Relaxed surfaces of BaPbS3 (Pnma)

Miller indices refer to the conventional cell with roughly a = 8.6 Å, b = 4.1 Å, c = 14.9 Å. A slab's termination, or an adsorbate's site, needn't be the most stable one. Unless it was free, the lattice is the bulk crystal's, which may come from another functional.

A (112) slab (16 Ba, 16 Pb and 48 S atoms), relaxed in r2SCAN with the first 30 atoms held:
80
Lattice="9.4428 0 0 3.585 16.6412 0 0 0 29.1658" pbc="T T F"
Ba 9.876 16.498 12.296
S 7.32 14.577 12.512
S 6.033 10.935 12.558
Pb 0.897 1.555 12.777
Ba 4.704 7.888 12.878
Ba 4.258 13.698 12.972
Pb 4.48 3.389 13.073
S 1.642 7.009 13.338
S 2.929 10.651 13.291
Ba 8.53 5.088 13.554
Pb 10.098 9.297 13.941
S 8.066 1.855 14.248
S 2.024 3.507 14.356
S 5.467 5.252 14.532
S 8.971 11.734 14.544
S 7.642 8.203 14.622
S 11.146 14.685 14.633
S 5.146 16.431 14.81
S 4.962 1.442 14.917
Pb 6.515 10.641 15.225
Ba 8.083 14.85 15.612
S 5.528 12.929 15.828
S 4.241 9.287 15.874
Pb 12.133 16.548 16.093
Ba 2.912 6.24 16.194
Ba 11.908 12.049 16.288
Pb 2.688 1.741 16.389
S 10.579 9.003 16.607
S 9.292 5.36 16.654
Ba 6.737 3.44 16.87
S 5.656 3.983 7.932
S 9.631 9.59 8.739
Pb 10.492 14.147 8.661
S 3.453 15.634 8.683
Ba 7.907 1.792 8.849
S 9.108 4.634 8.765
S 9.267 16.387 9.004
Pb 3.191 3.209 9.252
S 7.486 12.61 9.301
Ba 6.667 9.652 9.612
S 5.443 12.624 9.561
Ba 6.445 15.56 9.674
S 3.886 8.535 9.93
Pb 6.439 5.023 10.028
Ba 10.709 6.958 10.175
S 10.036 3.872 10.466
Pb 2.843 10.875 10.537
S 12.916 16.226 10.696
S 9.71 9.87 10.791
S 3.929 5.14 11.014
S 7.444 7.006 11.161
S 3.561 1.534 11.309
S 10.725 13.597 11.288
S 6.932 3.075 11.645
Pb 8.425 12.384 11.917
Pb 8.188 7.553 17.249
S 6.096 0.221 17.52
S 9.467 1.762 17.856
S 5.888 6.34 17.878
S 9.169 12.931 18.005
S 3.241 14.797 18.152
S 6.903 10.068 18.375
S 3.697 3.711 18.47
Pb 4.327 9.062 18.629
S 6.576 16.066 18.7
Ba 5.904 12.979 18.99
Pb 10.174 14.914 19.138
S 3.284 11.403 19.236
Ba 10.168 4.378 19.492
S 1.727 7.313 19.604
Ba 9.946 10.285 19.554
Pb 0.394 0.087 19.914
S 9.127 7.328 19.864
S 7.345 3.551 20.162
Ba 5.121 1.504 20.317
S 6.982 10.347 20.426
S 7.504 15.304 20.401
S 3.717 4.304 20.482
Pb 6.121 5.791 20.504
S 10.957 15.955 21.234

A (112) slab (16 Ba, 16 Pb and 48 S atoms), relaxed in r2SCAN with the first 30 atoms held:
80
Lattice="9.4428 0 0 3.585 16.6412 0 0 0 29.1658" pbc="T T F"
Ba 8.083 14.85 12.296
S 5.528 12.929 12.512
S 4.241 9.287 12.558
Pb 12.133 16.548 12.777
Ba 2.912 6.24 12.878
Ba 11.908 12.049 12.972
Pb 2.688 1.741 13.073
S 9.292 5.36 13.338
S 10.579 9.003 13.291
Ba 6.737 3.44 13.554
Pb 8.305 7.649 13.941
S 6.274 0.206 14.248
S 9.674 1.859 14.356
S 3.675 3.604 14.532
S 7.179 10.086 14.544
S 5.849 6.555 14.622
S 9.353 13.037 14.633
S 3.354 14.783 14.81
S 6.754 16.435 14.917
Pb 4.722 8.992 15.225
Ba 6.291 13.202 15.612
S 3.735 11.281 15.828
S 2.448 7.638 15.874
Pb 10.34 14.9 16.093
Ba 1.119 4.592 16.194
Ba 10.116 10.401 16.288
Pb 0.895 0.093 16.389
S 8.787 7.355 16.607
S 7.5 3.712 16.654
Ba 4.945 1.792 16.87
S 3.838 2.213 7.925
S 7.776 7.681 8.024
S 8.779 9.415 8.233
S 7.339 2.971 8.747
Ba 6.145 0.171 8.974
S 7.691 14.568 9.027
Pb 9.577 12.794 9.057
Pb 1.308 1.598 9.244
S 5.718 10.926 9.345
Ba 4.845 8.026 9.5
S 3.666 11.002 9.559
Ba 4.754 13.901 9.687
Pb 4.556 3.343 9.988
S 1.914 7.118 10.019
Ba 8.811 5.338 10.14
S 8.201 2.273 10.521
S 11.152 14.467 10.573
Pb 9.835 9.085 10.673
S 2.076 3.561 10.944
S 5.571 5.355 11.035
S 5.41 16.541 11.236
S 7.51 8.024 11.395
S 8.995 11.666 11.431
S 5.102 1.463 11.668
Pb 6.505 10.64 11.989
Pb 6.523 6.001 17.177
S 7.926 15.178 17.498
S 4.033 4.975 17.734
S 5.518 8.617 17.771
S 7.617 0.1 17.93
S 7.456 11.286 18.131
S 10.952 13.08 18.221
Pb 3.193 7.556 18.493
S 1.875 2.174 18.592
S 4.827 14.368 18.644
Ba 4.217 11.304 19.026
S 11.114 9.523 19.147
Pb 8.472 13.298 19.178
Ba 8.274 2.74 19.478
S 9.362 5.64 19.607
Ba 8.183 8.615 19.665
S 7.31 5.715 19.821
Pb 11.72 15.043 19.922
S 5.337 2.073 20.139
Pb 3.451 3.847 20.109
Ba 6.883 16.47 20.192
S 5.689 13.67 20.419
S 4.249 7.227 20.933
S 5.252 8.961 21.141
S 9.19 14.428 21.24

A (015) slab (20 Ba, 20 Pb and 60 S atoms), relaxed in r2SCAN with the first 40 atoms held:
100
Lattice="8.4995 0 0 0 25.4014 0 0 0 28.9567" pbc="T T F"
S 5.476 9.183 12.697
S 8.259 11.745 12.727
S 7.273 21.884 12.697
S 4.49 24.446 12.727
S 1.661 1.674 12.85
S 2.589 14.374 12.85
Ba 3.504 4.292 12.958
Ba 0.746 16.993 12.958
Pb 7.007 6.976 13.156
Pb 5.742 19.677 13.156
Pb 1.492 9.683 13.387
Pb 2.757 22.384 13.387
Ba 4.996 12.367 13.585
Ba 7.754 25.067 13.585
S 5.91 2.284 13.693
S 6.839 14.985 13.693
S 0.241 4.913 13.816
S 3.023 7.475 13.846
S 4.009 17.614 13.816
S 1.227 20.176 13.846
S 5.476 5.852 15.111
S 8.259 8.414 15.141
S 7.273 18.552 15.111
S 4.49 21.114 15.141
S 2.589 11.043 15.264
S 1.661 23.743 15.264
Ba 3.504 0.96 15.372
Ba 0.746 13.661 15.372
Pb 7.007 3.644 15.57
Pb 5.742 16.345 15.57
Pb 1.492 6.351 15.8
Pb 2.757 19.052 15.8
Ba 4.996 9.035 15.998
Ba 7.754 21.736 15.998
S 6.839 11.653 16.107
S 5.91 24.354 16.107
S 0.241 1.582 16.229
S 4.009 14.282 16.229
S 3.023 4.144 16.259
S 1.227 16.844 16.259
S 4.751 7.064 7.643
S 7.998 19.765 7.643
S 5.55 8.84 8.388
S 7.2 21.541 8.388
Ba 7.647 6.64 8.726
Ba 5.102 19.341 8.726
Pb 3.991 4.352 8.865
Pb 0.259 17.053 8.865
S 0.832 1.304 9.069
S 3.417 14.004 9.069
S 4.346 12.503 10.047
S 8.403 25.203 10.047
S 1.795 5.06 10.114
S 2.455 17.76 10.114
S 4.838 2.12 10.263
S 2.852 11.136 10.328
S 7.911 14.82 10.263
S 1.398 23.837 10.328
Ba 3.469 7.838 10.517
Ba 0.78 20.539 10.517
Pb 6.968 10.19 10.724
Pb 5.781 22.891 10.724
S 5.713 5.503 10.835
S 7.037 18.204 10.835
S 0.293 8.328 10.947
S 3.957 21.029 10.947
Pb 3.055 0.541 11.083
Pb 1.195 13.242 11.083
Ba 7.853 3.168 11.298
Ba 4.897 15.868 11.298
Ba 0.647 10.159 17.659
Ba 3.603 22.86 17.659
Pb 7.304 0.085 17.874
Pb 5.445 12.786 17.874
S 8.207 4.999 18.01
S 4.542 17.7 18.01
S 2.787 7.824 18.122
S 1.463 20.525 18.122
Pb 1.532 3.137 18.232
Pb 2.718 15.837 18.232
Ba 5.03 5.489 18.439
Ba 7.719 18.189 18.439
S 5.647 2.191 18.629
S 7.102 14.891 18.629
S 3.661 11.207 18.694
S 0.589 23.908 18.694
S 6.704 8.267 18.843
S 6.045 20.968 18.843
S 4.153 0.824 18.909
S 0.097 13.525 18.909
S 7.667 12.023 19.887
S 5.082 24.724 19.887
Pb 4.508 8.975 20.092
Pb 8.241 21.676 20.092
Ba 0.852 6.687 20.231
Ba 3.397 19.387 20.231
S 2.95 4.487 20.569
S 1.3 17.188 20.569
S 3.749 6.263 21.314
S 0.501 18.964 21.314

A (001) slab (8 Ba, 8 Pb and 24 S atoms), relaxed in r2SCAN with the first 18 atoms held:
40
Lattice="8.4995 0 0 0 8.2283 0 0 0 30.7022" pbc="T T F"
S 5.91 1.029 12.182
S 5.91 5.143 12.182
Ba 3.504 3.086 12.765
Ba 3.504 7.2 12.765
S 0.241 3.086 13.824
S 0.241 7.2 13.824
Pb 7.007 1.029 14.5
Pb 7.007 5.143 14.5
S 3.023 1.029 15.351
S 5.476 3.086 15.423
S 3.023 5.143 15.351
S 5.476 7.2 15.423
Pb 1.492 3.086 16.274
Pb 1.492 7.2 16.274
S 8.259 1.029 16.95
S 8.259 5.143 16.95
Ba 4.996 1.029 18.009
Ba 4.996 5.143 18.009
S 0.455 3.086 7.323
S 8.091 1.422 7.962
S 8.091 4.749 7.962
Pb 3.248 1.076 8.883
Pb 3.248 5.095 8.883
S 4.751 7.2 9.589
S 4.75 3.086 9.739
Ba 7.804 3.086 10.739
Ba 7.797 7.2 10.664
S 1.684 1.003 11.009
S 1.684 5.168 11.009
S 2.6 7.2 18.59
S 2.559 3.086 18.652
S 6.894 7.2 19.233
S 6.986 3.086 19.866
Ba 0.731 0.944 20.172
Ba 0.731 5.228 20.172
S 4.09 0.951 21.324
S 4.09 5.22 21.324
Pb 5.704 7.2 21.48
Pb 5.637 3.086 22.114
S 7.871 7.2 22.646

A (012) slab (12 Ba, 12 Pb and 36 S atoms), relaxed in r2SCAN with the first 25 atoms held:
60
Lattice="8.4995 0 0 0 17.0229 0 0 0 28.1714" pbc="T T F"
Pb 2.757 11.774 11.679
S 8.259 3.854 12.006
S 0.241 0.123 12.295
Ba 4.996 4.781 12.517
Pb 5.742 9.226 12.622
S 1.661 13.803 12.799
S 1.227 9.971 13.033
S 5.476 1.523 13.068
S 5.91 14.714 13.302
Pb 1.492 2.268 13.48
Ba 0.746 6.713 13.584
S 4.49 11.371 13.806
S 4.009 7.64 14.096
Ba 7.754 12.298 14.318
Pb 7.007 16.743 14.423
S 2.589 4.297 14.6
S 3.023 0.466 14.834
S 7.273 9.04 14.869
S 6.839 5.209 15.103
Pb 2.757 9.785 15.28
Ba 3.504 14.23 15.385
S 8.259 1.866 15.607
S 0.241 15.157 15.897
Ba 4.996 2.793 16.119
Pb 5.742 7.238 16.224
S 8.053 7.001 7.465
S 7.278 8.926 7.519
Pb 5.494 11.427 8.729
Ba 5.175 7.127 8.772
S 5.82 16.429 9.506
Pb 0.423 5.103 9.718
S 0.698 11.925 9.678
Ba 0.877 8.83 9.813
S 3.993 9.68 9.951
S 4.212 13.293 10.132
Pb 6.966 1.421 10.628
S 2.627 6.223 10.61
S 7.487 11.352 10.724
Ba 7.656 14.466 10.798
S 7.14 6.845 11.101
Ba 3.615 15.999 11.613
S 3.838 2.068 11.764
S 1.379 12.052 16.829
Pb 1.516 0.408 16.915
S 5.948 12.577 16.996
Ba 0.874 4.445 17.16
S 1.018 7.583 17.277
S 4.234 5.579 17.724
S 5.152 16.236 17.842
Pb 7.974 13.756 18.021
S 4.505 9.274 18.071
Ba 7.639 10.061 18.06
S 2.627 2.197 18.292
S 7.8 6.982 18.298
S 3.367 15.314 18.343
Ba 3.536 12.1 19.017
Pb 3.071 7.412 19.204
S 6.608 15.863 19.164
S 1.059 10.794 20.41
S 8.244 12.353 20.386
